Relaxed structures from a DFT study of these cases:
- HfCl4 adsorbed on a full inhibitor layer of methanethiol (bound by MeSH → CH3S* + ½ H2; 6.3 per nm²) on bare Ru(0001)
- the reaction [CH3S]* + HfCl4 → Cl* + [CH3S]HfCl3 at a full inhibitor layer of methanethiol (bound by MeSH → CH3S* + ½ H2; 6.3 per nm²) on bare Ru(0001)
- the reaction HfCl4 → HfCl3* + Cl* at a full inhibitor layer of methanethiol (bound by MeSH → CH3S* + ½ H2; 6.3 per nm²) on bare Ru(0001)
- HfCl4 adsorbed on a full inhibitor layer of methanethiol (bound by MeSH → CH3S* + ½ H2; 6.3 per nm²), less one molecule per cell, on bare Ru(0001)
- the reaction HfCl4 → HfCl3* + Cl* at a full inhibitor layer of methanethiol (bound by MeSH → CH3S* + ½ H2; 6.3 per nm²), less one molecule per cell, on bare Ru(0001)

They can include metastable forms and reference structures, such as a clean host or a free molecule. Learned potentials proposed many of the starting structures, and made any amorphous part.

A slab (C10Cl4H30HfRu100S10), relaxed in r2SCAN+rVV10 with the first 50 atoms held:
155
Lattice="13.485 0 0 -6.7425 11.6784 0 0 0 30" pbc="T T F"
Ru 0 1.557 6
Ru 2.697 1.557 6
Ru 5.394 1.557 6
Ru 8.091 1.557 6
Ru 10.788 1.557 6
Ru -1.349 3.893 6
Ru 1.348 3.893 6
Ru 4.045 3.893 6
Ru 6.742 3.893 6
Ru 9.439 3.893 6
Ru -2.697 6.229 6
Ru 0 6.229 6
Ru 2.697 6.229 6
Ru 5.394 6.229 6
Ru 8.091 6.229 6
Ru -4.046 8.564 6
Ru -1.349 8.564 6
Ru 1.348 8.564 6
Ru 4.045 8.564 6
Ru 6.742 8.564 6
Ru -5.394 10.9 6
Ru -2.697 10.9 6
Ru 0 10.9 6
Ru 2.697 10.9 6
Ru 5.394 10.9 6
Ru 1.348 0.779 8.126
Ru 4.045 0.779 8.126
Ru 6.742 0.779 8.126
Ru 9.439 0.779 8.126
Ru 12.136 0.779 8.126
Ru 0 3.114 8.126
Ru 2.697 3.114 8.126
Ru 5.394 3.114 8.126
Ru 8.091 3.114 8.126
Ru 10.788 3.114 8.126
Ru -1.349 5.45 8.126
Ru 1.348 5.45 8.126
Ru 4.045 5.45 8.126
Ru 6.742 5.45 8.126
Ru 9.439 5.45 8.126
Ru -2.697 7.786 8.126
Ru 0 7.786 8.126
Ru 2.697 7.786 8.126
Ru 5.394 7.786 8.126
Ru 8.091 7.786 8.126
Ru -4.046 10.121 8.126
Ru -1.349 10.121 8.126
Ru 1.348 10.121 8.126
Ru 4.045 10.121 8.126
Ru 6.742 10.121 8.126
Ru 0 1.55 10.223
Ru 2.707 1.546 10.213
Ru 5.391 1.524 10.237
Ru 8.106 1.561 10.226
Ru 1.366 3.888 10.22
Ru 6.754 3.881 10.227
Ru 9.45 3.889 10.217
Ru 0.003 6.221 10.223
Ru 2.706 6.226 10.208
Ru -4.04 8.548 10.222
Ru 1.362 8.565 10.235
Ru -5.395 10.894 10.236
Ru 0.022 10.883 10.24
Ru 2.708 10.883 10.244
Ru 10.794 1.573 10.269
Ru -1.366 3.883 10.265
Ru 4.049 3.891 10.274
Ru -2.695 6.234 10.278
Ru 5.374 6.231 10.281
Ru 8.096 6.241 10.255
Ru -1.363 8.553 10.257
Ru 4.065 8.553 10.273
Ru 6.74 8.561 10.284
Ru -2.69 10.908 10.268
Ru 5.404 10.89 10.25
Ru 1.369 0.757 12.261
Ru 6.77 0.765 12.284
Ru 9.423 0.757 12.26
Ru 12.162 0.763 12.286
Ru -0.011 3.117 12.282
Ru 2.662 3.103 12.304
Ru 5.442 3.092 12.276
Ru 8.098 3.089 12.288
Ru 1.332 5.411 12.26
Ru 6.743 5.445 12.292
Ru 9.42 5.45 12.309
Ru -1.289 5.451 12.302
Ru -0.012 7.775 12.268
Ru 2.691 7.777 12.299
Ru 8.095 7.767 12.317
Ru -4.061 10.124 12.279
Ru -1.296 10.116 12.308
Ru 1.415 10.111 12.335
Ru 6.719 10.144 12.33
Ru 4.027 10.165 12.325
Ru 5.426 7.805 12.399
Ru 4.068 5.384 12.546
Ru 4.075 0.756 12.574
Ru 10.839 3.092 12.592
Ru -2.631 7.773 12.574
S 2.511 1.589 14.036
S 9.268 3.971 14.018
S 2.477 6.226 14.001
S -4.143 8.702 14.016
S 5.524 4.457 14.063
S -1.129 11.61 14.059
S -1.097 2.473 14.198
S -1.099 7.103 14.192
S 2.811 10.358 14.367
H 8.389 0.826 14.552
Cl 6.62 10.673 14.807
H 7.272 6.38 14.924
S 5.277 7.708 14.85
C 9.219 0.354 15.09
H 10.112 0.974 15.05
H -1.208 4.565 15.419
H -0.858 9.193 15.36
C 6.812 7.086 15.612
C -0.603 8.167 15.617
C -0.939 3.543 15.684
H 0.479 8.092 15.719
C 2.308 1.172 15.807
C 9.25 3.985 15.846
C 5.125 4.188 15.824
C 2.262 5.809 15.763
H 7.485 7.91 15.795
C -3.801 8.891 15.804
H 2.453 0.098 15.91
C 5.656 0.283 15.854
H 4.283 3.501 15.869
H 2.4 4.733 15.859
H -2.893 9.481 15.902
H 5.718 1.363 15.979
H 0.108 3.503 15.982
H 1.239 6.074 16.027
H 8.938 0.187 16.132
H 1.282 1.417 16.08
H 8.273 4.366 16.144
H 9.403 2.972 16.218
H 10.033 4.653 16.2
H 6.003 3.748 16.297
H 4.88 5.142 16.286
H -3.671 7.906 16.251
H -4.65 9.409 16.25
Hf 4.77 9.782 16.313
H -0.198 11.478 16.26
H -1.982 11.567 16.331
H 3.022 1.728 16.413
H 2.97 6.378 16.361
H -1.564 3.135 16.477
H -1.106 7.834 16.525
H 6.564 6.615 16.563
Cl 11.571 0.329 17.223
Cl 2.783 9.029 17.424
Cl 6.194 8.982 18.014

A slab (C10Cl4H30HfRu100S10), relaxed in r2SCAN+rVV10 with the first 50 atoms held:
155
Lattice="13.485 0 0 -6.7425 11.6784 0 0 0 30" pbc="T T F"
Ru 0 1.557 6
Ru 2.697 1.557 6
Ru 5.394 1.557 6
Ru 8.091 1.557 6
Ru 10.788 1.557 6
Ru -1.349 3.893 6
Ru 1.348 3.893 6
Ru 4.045 3.893 6
Ru 6.742 3.893 6
Ru 9.439 3.893 6
Ru -2.697 6.229 6
Ru 0 6.229 6
Ru 2.697 6.229 6
Ru 5.394 6.229 6
Ru 8.091 6.229 6
Ru -4.046 8.564 6
Ru -1.349 8.564 6
Ru 1.348 8.564 6
Ru 4.045 8.564 6
Ru 6.742 8.564 6
Ru -5.394 10.9 6
Ru -2.697 10.9 6
Ru 0 10.9 6
Ru 2.697 10.9 6
Ru 5.394 10.9 6
Ru 1.348 0.779 8.126
Ru 4.045 0.779 8.126
Ru 6.742 0.779 8.126
Ru 9.439 0.779 8.126
Ru 12.136 0.779 8.126
Ru 0 3.114 8.126
Ru 2.697 3.114 8.126
Ru 5.394 3.114 8.126
Ru 8.091 3.114 8.126
Ru 10.788 3.114 8.126
Ru -1.349 5.45 8.126
Ru 1.348 5.45 8.126
Ru 4.045 5.45 8.126
Ru 6.742 5.45 8.126
Ru 9.439 5.45 8.126
Ru -2.697 7.786 8.126
Ru 0 7.786 8.126
Ru 2.697 7.786 8.126
Ru 5.394 7.786 8.126
Ru 8.091 7.786 8.126
Ru -4.046 10.121 8.126
Ru -1.349 10.121 8.126
Ru 1.348 10.121 8.126
Ru 4.045 10.121 8.126
Ru 6.742 10.121 8.126
Ru 2.707 1.547 10.218
Ru 5.392 1.523 10.236
Ru 0.003 1.551 10.222
Ru 8.105 1.558 10.228
Ru 1.365 3.896 10.224
Ru 6.753 3.881 10.222
Ru 9.45 3.893 10.214
Ru 0.002 6.223 10.229
Ru 2.706 6.223 10.214
Ru -4.039 8.556 10.215
Ru -5.397 10.898 10.239
Ru 0.023 10.883 10.241
Ru 2.708 10.879 10.247
Ru 10.793 1.573 10.268
Ru -1.361 3.883 10.256
Ru 4.048 3.89 10.271
Ru -2.687 6.229 10.272
Ru 5.375 6.234 10.274
Ru 8.1 6.248 10.252
Ru -1.366 8.548 10.263
Ru 1.356 8.566 10.253
Ru 4.062 8.555 10.275
Ru 6.741 8.565 10.284
Ru -2.683 10.912 10.26
Ru 5.405 10.891 10.252
Ru 1.37 0.762 12.267
Ru 6.767 0.762 12.286
Ru 9.425 0.758 12.261
Ru 12.167 0.771 12.291
Ru -0.004 3.122 12.277
Ru 2.662 3.106 12.306
Ru 5.447 3.096 12.27
Ru 8.091 3.085 12.286
Ru 1.325 5.419 12.274
Ru 6.745 5.444 12.281
Ru 9.417 5.448 12.3
Ru -1.283 5.489 12.323
Ru 0.004 7.803 12.261
Ru 2.701 7.783 12.303
Ru 8.096 7.775 12.316
Ru -4.051 10.128 12.268
Ru -1.285 10.101 12.312
Ru 1.413 10.104 12.348
Ru 6.72 10.143 12.339
Ru 4.034 10.164 12.326
Ru 5.433 7.803 12.397
Ru 4.07 5.382 12.538
Ru -2.638 7.752 12.546
Ru 4.077 0.761 12.579
Ru 10.833 3.096 12.571
S 2.518 1.581 14.047
S 9.269 3.965 14.01
S 2.496 6.211 14.007
S -4.114 8.732 14.007
S -1.111 2.394 14.138
S 5.537 4.459 14.054
S -1.127 11.584 14.053
S -1.741 6.565 14.35
S 2.815 10.378 14.36
H 8.421 0.866 14.521
H 0.459 7.684 14.754
S 5.315 7.654 14.837
H 7.365 6.408 14.889
Cl 6.614 10.626 14.857
H 10.141 0.982 15.047
C 9.236 0.379 15.07
C -0.507 7.588 15.258
H -0.927 8.584 15.381
H -1.159 4.329 15.562
C 6.877 7.087 15.586
C -0.925 3.279 15.733
C 2.391 1.096 15.807
C 9.305 4.015 15.835
C 5.265 4.064 15.813
H 2.466 4.604 15.757
C 2.427 5.693 15.754
H 7.516 7.938 15.779
C -3.723 8.889 15.786
H 2.567 0.023 15.856
C 5.741 0.136 15.861
H 4.402 3.403 15.877
H -2.804 9.468 15.864
H 0.119 3.172 16.025
H 8.935 0.22 16.107
H 5.904 1.194 16.057
H 1.372 1.301 16.134
H 10.119 4.671 16.141
H 9.441 3.006 16.222
H 6.162 3.551 16.162
H 8.351 4.432 16.157
H 1.485 6.044 16.166
H -0.361 7.128 16.238
H -3.585 7.894 16.21
H -0.148 11.226 16.199
H 3.258 6.147 16.289
H -4.553 9.407 16.266
Hf 4.742 9.689 16.316
H -1.913 11.47 16.346
H 3.116 1.645 16.407
H 5.102 4.979 16.377
H -1.569 2.818 16.479
H 6.649 6.596 16.532
Cl 11.484 0.206 17.294
Cl 2.725 8.866 17.307
Cl 6.112 8.859 18.045

A slab (C10H30Ru100S10), relaxed in r2SCAN+rVV10 with the first 50 atoms held:
150
Lattice="13.485 0 0 -6.7425 11.6784 0 0 0 25" pbc="T T F"
Ru 0 1.557 6
Ru 2.697 1.557 6
Ru 5.394 1.557 6
Ru 8.091 1.557 6
Ru 10.788 1.557 6
Ru -1.349 3.893 6
Ru 1.348 3.893 6
Ru 4.045 3.893 6
Ru 6.742 3.893 6
Ru 9.439 3.893 6
Ru -2.697 6.229 6
Ru 0 6.229 6
Ru 2.697 6.229 6
Ru 5.394 6.229 6
Ru 8.091 6.229 6
Ru -4.046 8.564 6
Ru -1.349 8.564 6
Ru 1.348 8.564 6
Ru 4.045 8.564 6
Ru 6.742 8.564 6
Ru -5.394 10.9 6
Ru -2.697 10.9 6
Ru 0 10.9 6
Ru 2.697 10.9 6
Ru 5.394 10.9 6
Ru 1.348 0.779 8.126
Ru 4.045 0.779 8.126
Ru 6.742 0.779 8.126
Ru 9.439 0.779 8.126
Ru 12.136 0.779 8.126
Ru 0 3.114 8.126
Ru 2.697 3.114 8.126
Ru 5.394 3.114 8.126
Ru 8.091 3.114 8.126
Ru 10.788 3.114 8.126
Ru -1.349 5.45 8.126
Ru 1.348 5.45 8.126
Ru 4.045 5.45 8.126
Ru 6.742 5.45 8.126
Ru 9.439 5.45 8.126
Ru -2.697 7.786 8.126
Ru 0 7.786 8.126
Ru 2.697 7.786 8.126
Ru 5.394 7.786 8.126
Ru 8.091 7.786 8.126
Ru -4.046 10.121 8.126
Ru -1.349 10.121 8.126
Ru 1.348 10.121 8.126
Ru 4.045 10.121 8.126
Ru 6.742 10.121 8.126
Ru 10.791 1.549 10.234
Ru 2.695 1.557 10.229
Ru 5.401 1.555 10.237
Ru -1.341 3.89 10.238
Ru 4.049 3.885 10.234
Ru 9.438 3.893 10.229
Ru -2.694 6.221 10.234
Ru 2.695 6.228 10.229
Ru 5.401 6.226 10.237
Ru -4.047 8.564 10.229
Ru -1.341 8.562 10.238
Ru 4.049 8.556 10.234
Ru -2.694 10.892 10.234
Ru 2.695 10.9 10.229
Ru 5.401 10.897 10.238
Ru 0.004 1.56 10.263
Ru 8.074 1.572 10.253
Ru 1.331 3.907 10.253
Ru 6.746 3.896 10.263
Ru 0.004 6.232 10.263
Ru 8.074 6.243 10.253
Ru 1.331 8.579 10.253
Ru 6.746 8.567 10.263
Ru -5.412 10.914 10.253
Ru 0.004 10.903 10.263
Ru 1.346 0.766 12.325
Ru 4.037 0.792 12.278
Ru 9.431 0.78 12.288
Ru 12.162 0.816 12.33
Ru 2.689 3.116 12.288
Ru 8.088 3.102 12.325
Ru 10.779 3.128 12.278
Ru 5.42 3.151 12.33
Ru 1.345 5.438 12.325
Ru -1.323 5.487 12.33
Ru 4.037 5.464 12.278
Ru 9.431 5.451 12.288
Ru -2.706 7.799 12.278
Ru 2.689 7.787 12.288
Ru 5.419 7.823 12.329
Ru 8.088 7.774 12.325
Ru -4.054 10.123 12.288
Ru 1.346 10.109 12.326
Ru 4.037 10.135 12.278
Ru -1.323 10.159 12.33
Ru 6.711 0.758 12.355
Ru -0.031 3.094 12.355
Ru 6.711 5.429 12.355
Ru -0.031 7.765 12.355
Ru 6.711 10.1 12.355
S 2.783 1.628 14.022
S 9.527 3.963 14.022
S 2.784 6.299 14.022
S -3.959 8.635 14.021
S 2.786 10.97 14.023
S -0.99 2.048 14.311
S 5.753 4.385 14.31
S -0.991 6.721 14.311
S 5.755 9.053 14.311
S -0.99 11.395 14.31
H 0.548 0.347 15.215
H 7.292 2.686 15.217
H 0.547 5.021 15.218
H 7.289 7.346 15.212
H 0.549 9.7 15.225
C 0.014 1.21 15.608
C 6.757 3.549 15.609
C 0.014 5.886 15.609
C 6.758 8.211 15.607
C 0.019 10.569 15.611
H 4.46 1.72 15.711
C 3.374 1.778 15.748
H -2.281 4.048 15.712
C 10.118 4.116 15.748
H 4.46 6.38 15.712
C 3.375 6.452 15.748
C -3.365 8.784 15.746
H -2.278 8.781 15.702
H 4.466 11.03 15.712
C 3.382 11.127 15.747
H 0.707 1.934 16.032
H 7.451 4.275 16.03
H 0.709 6.612 16.029
H 7.454 8.933 16.03
H 0.717 11.298 16.021
H 9.822 0.426 16.122
H 3.037 2.737 16.139
H 9.791 5.08 16.135
H 3.05 7.418 16.133
H -3.746 9.718 16.158
H 2.97 0.952 16.332
H 9.706 3.297 16.337
H 2.96 5.636 16.338
H -3.724 7.929 16.317
H 2.948 10.326 16.346
H 12.788 0.901 16.377
H 6.047 3.243 16.38
H -0.696 5.581 16.381
H 6.047 7.904 16.377
H -0.687 10.272 16.389

A slab (C10Cl4H30HfRu100S10), relaxed in r2SCAN+rVV10 with the first 50 atoms held:
155
Lattice="13.485 0 0 -6.7425 11.6784 0 0 0 30" pbc="T T F"
Ru 0 1.557 6
Ru 2.697 1.557 6
Ru 5.394 1.557 6
Ru 8.091 1.557 6
Ru 10.788 1.557 6
Ru -1.349 3.893 6
Ru 1.348 3.893 6
Ru 4.045 3.893 6
Ru 6.742 3.893 6
Ru 9.439 3.893 6
Ru -2.697 6.229 6
Ru 0 6.229 6
Ru 2.697 6.229 6
Ru 5.394 6.229 6
Ru 8.091 6.229 6
Ru -4.046 8.564 6
Ru -1.349 8.564 6
Ru 1.348 8.564 6
Ru 4.045 8.564 6
Ru 6.742 8.564 6
Ru -5.394 10.9 6
Ru -2.697 10.9 6
Ru 0 10.9 6
Ru 2.697 10.9 6
Ru 5.394 10.9 6
Ru 1.348 0.779 8.126
Ru 4.045 0.779 8.126
Ru 6.742 0.779 8.126
Ru 9.439 0.779 8.126
Ru 12.136 0.779 8.126
Ru 0 3.114 8.126
Ru 2.697 3.114 8.126
Ru 5.394 3.114 8.126
Ru 8.091 3.114 8.126
Ru 10.788 3.114 8.126
Ru -1.349 5.45 8.126
Ru 1.348 5.45 8.126
Ru 4.045 5.45 8.126
Ru 6.742 5.45 8.126
Ru 9.439 5.45 8.126
Ru -2.697 7.786 8.126
Ru 0 7.786 8.126
Ru 2.697 7.786 8.126
Ru 5.394 7.786 8.126
Ru 8.091 7.786 8.126
Ru -4.046 10.121 8.126
Ru -1.349 10.121 8.126
Ru 1.348 10.121 8.126
Ru 4.045 10.121 8.126
Ru 6.742 10.121 8.126
Ru -0.001 1.536 10.236
Ru 2.698 1.547 10.207
Ru -1.35 3.897 10.216
Ru 1.369 3.891 10.22
Ru 6.759 3.877 10.24
Ru 9.443 3.886 10.249
Ru 0.004 6.239 10.214
Ru 2.706 6.233 10.205
Ru -4.037 8.553 10.225
Ru 4.042 8.554 10.25
Ru 6.753 8.555 10.233
Ru -5.388 10.895 10.242
Ru 5.379 1.536 10.256
Ru 8.1 1.559 10.25
Ru 10.788 1.551 10.255
Ru 4.051 3.898 10.266
Ru 5.377 6.204 10.265
Ru 8.096 6.227 10.251
Ru -2.704 6.259 10.272
Ru -1.363 8.548 10.275
Ru 1.359 8.583 10.264
Ru -2.698 10.902 10.283
Ru 0.019 10.893 10.252
Ru 2.702 10.902 10.253
Ru 5.391 10.893 10.255
Ru 1.359 5.443 12.249
Ru 1.34 0.758 12.278
Ru 6.739 0.8 12.291
Ru 9.455 0.758 12.322
Ru 12.155 0.767 12.321
Ru 0.028 3.114 12.256
Ru 2.671 3.111 12.296
Ru 5.43 3.12 12.299
Ru 8.131 3.128 12.341
Ru 10.82 3.103 12.298
Ru -1.316 5.442 12.266
Ru 6.753 5.444 12.295
Ru 9.411 5.418 12.32
Ru -0.021 7.785 12.311
Ru 2.683 7.811 12.314
Ru 5.423 7.778 12.256
Ru 8.076 7.758 12.294
Ru -4.075 10.112 12.318
Ru -1.308 10.124 12.313
Ru 4.075 10.066 12.327
Ru 6.727 10.097 12.306
Ru 1.412 10.142 12.358
Ru 4.047 0.759 12.541
Ru 4.05 5.421 12.551
Ru -2.626 7.757 12.617
S 2.465 1.642 14.024
S -1.244 3.928 13.975
S 2.469 6.305 14.011
S -4.238 8.603 14.028
S 5.456 4.495 14.101
S -1.224 11.615 14.061
S 9.053 4.177 14.286
S 5.427 9.583 14.273
S -1.064 7.388 14.359
S 2.365 11.522 14.467
H 6.27 7.32 14.605
Cl 12.333 0.957 14.835
H 7.381 1.452 15.021
H 4.561 7.48 15.134
C 5.541 7.949 15.124
H 7.511 5.736 15.41
H 0.028 9.294 15.398
C 8.241 1.05 15.55
C -0.879 8.728 15.604
H -1.745 9.379 15.578
H 3.799 3.782 15.68
C 8.159 4.916 15.709
C 5.105 0.219 15.821
C 2.047 1.477 15.8
H 8.942 1.855 15.758
C -1.371 4.165 15.778
C 4.791 4.215 15.785
C 2.069 6.068 15.777
C -4.251 8.393 15.849
H -1.853 5.13 15.936
H 1.114 6.572 15.927
H 1.8 0.434 16
H 5.086 1.295 15.986
H 1.158 2.087 15.952
H 1.964 4.999 15.957
H -2.615 11.461 16.016
H -3.607 7.55 16.093
H 5.879 8.159 16.139
H 11.53 3.345 16.192
H 7.586 4.133 16.204
H -0.364 4.176 16.194
H 8.206 8.205 16.153
Hf 4.406 11.037 16.248
H 5.462 3.527 16.297
H 4.755 5.163 16.32
H -3.896 9.307 16.32
H 2.869 1.822 16.424
H 8.931 5.27 16.394
H 2.832 6.516 16.409
H -0.876 11.425 16.437
H 7.962 0.551 16.479
H -0.808 8.241 16.58
Cl 2.957 9.28 16.951
Cl 6.367 10.367 17.448
Cl 10.603 1.052 17.813

A slab (C10H30Ru100S10), relaxed in r2SCAN+rVV10 with the first 50 atoms held:
150
Lattice="13.485 0 0 -6.7425 11.6784 0 0 0 25" pbc="T T F"
Ru 0 1.557 6
Ru 2.697 1.557 6
Ru 5.394 1.557 6
Ru 8.091 1.557 6
Ru 10.788 1.557 6
Ru -1.349 3.893 6
Ru 1.348 3.893 6
Ru 4.045 3.893 6
Ru 6.742 3.893 6
Ru 9.439 3.893 6
Ru -2.697 6.229 6
Ru 0 6.229 6
Ru 2.697 6.229 6
Ru 5.394 6.229 6
Ru 8.091 6.229 6
Ru -4.046 8.564 6
Ru -1.349 8.564 6
Ru 1.348 8.564 6
Ru 4.045 8.564 6
Ru 6.742 8.564 6
Ru -5.394 10.9 6
Ru -2.697 10.9 6
Ru 0 10.9 6
Ru 2.697 10.9 6
Ru 5.394 10.9 6
Ru 1.348 0.779 8.126
Ru 4.045 0.779 8.126
Ru 6.742 0.779 8.126
Ru 9.439 0.779 8.126
Ru 12.136 0.779 8.126
Ru 0 3.114 8.126
Ru 2.697 3.114 8.126
Ru 5.394 3.114 8.126
Ru 8.091 3.114 8.126
Ru 10.788 3.114 8.126
Ru -1.349 5.45 8.126
Ru 1.348 5.45 8.126
Ru 4.045 5.45 8.126
Ru 6.742 5.45 8.126
Ru 9.439 5.45 8.126
Ru -2.697 7.786 8.126
Ru 0 7.786 8.126
Ru 2.697 7.786 8.126
Ru 5.394 7.786 8.126
Ru 8.091 7.786 8.126
Ru -4.046 10.121 8.126
Ru -1.349 10.121 8.126
Ru 1.348 10.121 8.126
Ru 4.045 10.121 8.126
Ru 6.742 10.121 8.126
Ru 0.001 1.55 10.23
Ru 5.407 1.549 10.241
Ru 2.698 1.554 10.225
Ru 8.094 1.553 10.241
Ru 1.363 3.898 10.244
Ru 6.751 3.88 10.236
Ru 9.447 3.885 10.219
Ru 0.013 6.216 10.232
Ru 2.704 6.223 10.209
Ru -4.039 8.561 10.221
Ru 1.347 8.582 10.215
Ru 4.062 8.556 10.231
Ru -5.408 10.898 10.232
Ru -0.006 10.897 10.241
Ru 2.698 10.89 10.233
Ru 10.789 1.572 10.278
Ru -1.365 3.875 10.261
Ru 4.048 3.903 10.276
Ru -2.695 6.233 10.271
Ru 5.375 6.214 10.269
Ru 8.101 6.239 10.255
Ru -1.362 8.56 10.26
Ru 6.746 8.565 10.264
Ru -2.692 10.888 10.252
Ru 5.412 10.893 10.253
Ru 9.432 0.75 12.276
Ru 12.159 0.744 12.307
Ru 1.35 0.755 12.283
Ru 4.046 0.776 12.298
Ru 6.738 0.754 12.334
Ru -0.01 3.107 12.29
Ru 2.663 3.094 12.313
Ru 5.432 3.107 12.302
Ru 8.088 3.083 12.291
Ru 1.346 5.422 12.31
Ru 9.419 5.449 12.309
Ru -1.293 5.453 12.301
Ru 6.76 5.47 12.299
Ru 0.015 7.79 12.269
Ru 2.695 7.779 12.255
Ru 5.434 7.829 12.336
Ru 8.102 7.762 12.308
Ru -4.052 10.144 12.28
Ru 1.403 10.121 12.313
Ru 4 10.137 12.302
Ru -1.319 10.172 12.347
Ru 6.718 10.087 12.371
Ru -2.64 7.783 12.549
Ru 10.838 3.068 12.569
Ru 4.096 5.42 12.556
S 2.599 1.529 14.028
S 9.255 3.962 14.007
S 2.583 6.372 14.017
S -4.104 8.726 14.019
S 5.521 4.487 14.12
S -1.116 6.938 14.05
S -1.107 2.417 14.187
S 2.697 10.117 14.277
S -0.487 11.21 14.311
S 5.79 8.972 14.368
H 9.175 0.915 14.537
C 9.505 0.057 15.146
H 7.42 7.243 15.091
H 5.035 1.378 15.322
H -1.537 4.466 15.389
H 10.535 0.21 15.47
C 5.176 0.329 15.57
C 6.713 7.919 15.567
H -2.53 11.508 15.612
C 1.975 1.262 15.734
C -1.141 3.497 15.685
H 3.816 3.849 15.692
C 2.836 6.915 15.746
H 0.968 1.672 15.775
C 9.022 3.892 15.821
C 4.839 4.213 15.804
C -0.812 7.186 15.835
H 3.832 7.352 15.806
C -3.623 8.877 15.781
H -2.598 9.238 15.817
H 1.933 0.186 15.901
H 2.102 7.697 15.933
H -0.114 3.605 16.033
H 8.017 4.274 16.006
H -0.563 8.235 15.996
H 2.084 11.67 16
H 9.105 2.855 16.146
H 0.039 6.552 16.083
H 5.949 7.337 16.087
H 5.463 3.465 16.292
H 9.764 4.517 16.314
H -3.72 7.902 16.258
H 7.21 8.564 16.291
H -4.298 9.592 16.25
H 4.866 5.148 16.36
H 2.712 6.075 16.43
H -1.683 6.888 16.417
H 5.695 0.224 16.526
H 2.635 1.744 16.456
H 11.728 3.027 16.452

A slab (C10Cl4H30HfRu100S10), relaxed in r2SCAN+rVV10 with the first 50 atoms held:
155
Lattice="13.485 0 0 -6.7425 11.6784 0 0 0 30" pbc="T T F"
Ru 0 1.557 6
Ru 2.697 1.557 6
Ru 5.394 1.557 6
Ru 8.091 1.557 6
Ru 10.788 1.557 6
Ru -1.349 3.893 6
Ru 1.348 3.893 6
Ru 4.045 3.893 6
Ru 6.742 3.893 6
Ru 9.439 3.893 6
Ru -2.697 6.229 6
Ru 0 6.229 6
Ru 2.697 6.229 6
Ru 5.394 6.229 6
Ru 8.091 6.229 6
Ru -4.046 8.564 6
Ru -1.349 8.564 6
Ru 1.348 8.564 6
Ru 4.045 8.564 6
Ru 6.742 8.564 6
Ru -5.394 10.9 6
Ru -2.697 10.9 6
Ru 0 10.9 6
Ru 2.697 10.9 6
Ru 5.394 10.9 6
Ru 1.348 0.779 8.126
Ru 4.045 0.779 8.126
Ru 6.742 0.779 8.126
Ru 9.439 0.779 8.126
Ru 12.136 0.779 8.126
Ru 0 3.114 8.126
Ru 2.697 3.114 8.126
Ru 5.394 3.114 8.126
Ru 8.091 3.114 8.126
Ru 10.788 3.114 8.126
Ru -1.349 5.45 8.126
Ru 1.348 5.45 8.126
Ru 4.045 5.45 8.126
Ru 6.742 5.45 8.126
Ru 9.439 5.45 8.126
Ru -2.697 7.786 8.126
Ru 0 7.786 8.126
Ru 2.697 7.786 8.126
Ru 5.394 7.786 8.126
Ru 8.091 7.786 8.126
Ru -4.046 10.121 8.126
Ru -1.349 10.121 8.126
Ru 1.348 10.121 8.126
Ru 4.045 10.121 8.126
Ru 6.742 10.121 8.126
Ru 2.71 1.548 10.219
Ru 5.392 1.528 10.247
Ru -0.005 1.558 10.231
Ru 8.107 1.555 10.229
Ru 1.359 3.885 10.229
Ru 6.754 3.884 10.226
Ru 9.456 3.885 10.223
Ru 0.003 6.222 10.224
Ru 2.705 6.223 10.211
Ru -4.043 8.552 10.209
Ru 1.364 8.568 10.236
Ru -5.388 10.897 10.223
Ru 0.021 10.887 10.241
Ru 2.706 10.89 10.243
Ru 5.404 10.89 10.23
Ru 10.795 1.573 10.276
Ru -1.36 3.876 10.274
Ru 4.053 3.895 10.274
Ru -2.7 6.232 10.285
Ru 5.377 6.226 10.28
Ru 8.101 6.233 10.257
Ru 4.06 8.546 10.263
Ru 6.744 8.549 10.265
Ru -1.365 8.554 10.257
Ru -2.683 10.912 10.262
Ru 12.17 0.719 12.292
Ru 1.379 0.772 12.259
Ru 6.779 0.768 12.3
Ru 9.439 0.769 12.268
Ru -0.022 3.129 12.322
Ru 2.669 3.115 12.3
Ru 5.453 3.11 12.283
Ru 8.102 3.088 12.277
Ru 1.339 5.415 12.263
Ru 9.419 5.447 12.322
Ru -1.3 5.459 12.31
Ru 6.754 5.453 12.295
Ru 0.004 7.807 12.278
Ru 2.691 7.772 12.295
Ru 8.09 7.771 12.31
Ru -4.061 10.129 12.264
Ru -1.298 10.122 12.306
Ru 1.41 10.113 12.337
Ru 4.027 10.145 12.301
Ru 6.724 10.145 12.282
Ru 5.427 7.806 12.385
Ru 4.083 0.756 12.587
Ru 10.85 3.073 12.616
Ru 4.076 5.387 12.561
Ru -2.666 7.781 12.561
S 2.528 1.635 14.03
S 9.237 3.91 14.036
S 2.486 6.206 14.017
S -4.205 8.736 14.005
S 5.531 4.469 14.093
S -1.14 7.016 14.081
S -1.118 11.59 14.063
S 2.796 10.19 14.329
S -1.097 2.786 14.371
Cl 6.266 11.234 14.4
H 8.816 0.826 14.538
S 5.346 7.941 14.812
C 9.461 0.169 15.144
H 7.489 6.932 15.073
H 10.466 0.58 15.234
H -0.227 4.734 15.505
H -1.997 4.78 15.474
C -1.129 4.141 15.614
H 4.174 3.371 15.727
H 2.094 4.567 15.707
C 2.238 5.647 15.736
C 2.192 1.306 15.794
C 9.105 3.523 15.833
C 5.045 4.018 15.799
C 6.686 7.156 15.774
C -1.33 7.54 15.821
H -1.329 8.628 15.842
C -4.213 9.129 15.789
H 2.113 0.228 15.919
C 5.649 0.16 15.872
H 1.226 1.764 16.01
H 8.155 3.011 15.979
H -5.142 9.674 15.964
H -3.349 9.756 15.999
H 8.995 0.053 16.126
H 5.807 1.22 16.065
H 9.932 2.873 16.116
H 1.348 6.151 16.107
H 5.888 3.487 16.24
H 6.328 6.245 16.242
H -2.258 7.131 16.216
H -0.268 11.244 16.266
H -2.037 11.51 16.304
H 2.979 1.722 16.422
H 9.131 4.453 16.399
H 4.823 4.907 16.385
H 3.087 5.923 16.356
H -0.48 7.167 16.388
H -4.187 8.22 16.385
Hf 3.856 9.033 16.473
H -1.157 3.663 16.596
H 7.02 7.84 16.55
Cl 1.572 9.045 17.18
Cl 4.92 10.794 17.555
Cl 4.404 7.341 18.051
